Relaxed structures: F-43m BeTe(110) on P63mc GaN(11-20)

4 cells of BeTe(110) on 3 of GaN(11-20), with [001] along [1-100]; the film is strained by −2.4% and −2.6% in the plane and +1.4% along its normal. The learned potential PET-MAD placed the film on the substrate, for up to three pairs of terminations. DFT then relaxed up to 6 Å on each side of the interface, with the rest of the substrate held and the rest of the film rigid, and the same atoms of each slab alone.

The strained slab of F-43m BeTe(110) alone (40 Be and 40 Te atoms), relaxed in r2SCAN+rVV10:
80
Lattice="0 5.512 0 -15.5482 0 0 0 0 32" pbc="T T F"
Te -14.264 5.189 6.722
Te -10.375 5.191 6.723
Te -6.488 5.192 6.725
Te -2.601 5.192 6.725
Be -12.32 0.799 7.396
Be -8.432 0.801 7.397
Be -4.544 0.802 7.396
Be -0.657 0.8 7.396
Be -14.265 3.994 8.856
Be -10.379 3.995 8.857
Be -6.491 3.994 8.857
Be -2.603 3.994 8.857
Te -12.321 2.569 8.961
Te -8.435 2.569 8.962
Te -4.546 2.568 8.962
Te -0.66 2.568 8.962
Te -14.263 5.317 10.936
Te -10.378 5.319 10.937
Te -6.49 5.319 10.937
Te -2.603 5.319 10.937
Be -12.321 1.217 10.974
Be -8.434 1.216 10.974
Be -4.547 1.216 10.974
Be -0.659 1.216 10.974
Te -12.322 2.574 12.965
Te -8.435 2.574 12.965
Te -4.548 2.574 12.965
Te -0.661 2.574 12.965
Be -14.266 3.982 12.966
Be -10.379 3.982 12.966
Be -6.492 3.982 12.966
Be -2.605 3.982 12.966
Be -12.322 1.226 14.989
Be -8.435 1.226 14.989
Be -4.548 1.226 14.989
Be -0.661 1.226 14.989
Te -14.266 5.33 14.989
Te -10.379 5.33 14.989
Te -6.492 5.33 14.989
Te -2.605 5.33 14.989
Te -12.322 2.574 17.013
Te -8.435 2.574 17.013
Te -4.548 2.574 17.013
Te -0.661 2.574 17.013
Be -14.266 3.982 17.013
Be -10.379 3.982 17.013
Be -6.492 3.982 17.013
Be -2.605 3.982 17.013
Be -12.322 1.226 19.037
Be -8.435 1.226 19.037
Be -4.548 1.226 19.037
Be -0.661 1.226 19.037
Te -14.266 5.33 19.037
Te -10.379 5.33 19.037
Te -6.492 5.33 19.037
Te -2.605 5.33 19.037
Be -14.265 3.969 21.028
Be -10.378 3.969 21.028
Be -6.491 3.969 21.028
Be -2.604 3.969 21.028
Te -12.321 2.561 21.064
Te -8.434 2.561 21.064
Te -4.547 2.561 21.064
Te -0.66 2.561 21.064
Te -14.264 5.326 23.039
Te -10.377 5.326 23.039
Te -6.49 5.326 23.039
Te -2.603 5.326 23.039
Be -12.321 1.24 23.145
Be -8.434 1.24 23.145
Be -4.547 1.24 23.145
Be -0.66 1.24 23.145
Be -14.263 3.556 24.607
Be -10.376 3.556 24.607
Be -6.489 3.556 24.607
Be -2.602 3.556 24.607
Te -12.319 2.436 25.278
Te -8.432 2.436 25.278
Te -4.545 2.436 25.278
Te -0.658 2.436 25.278
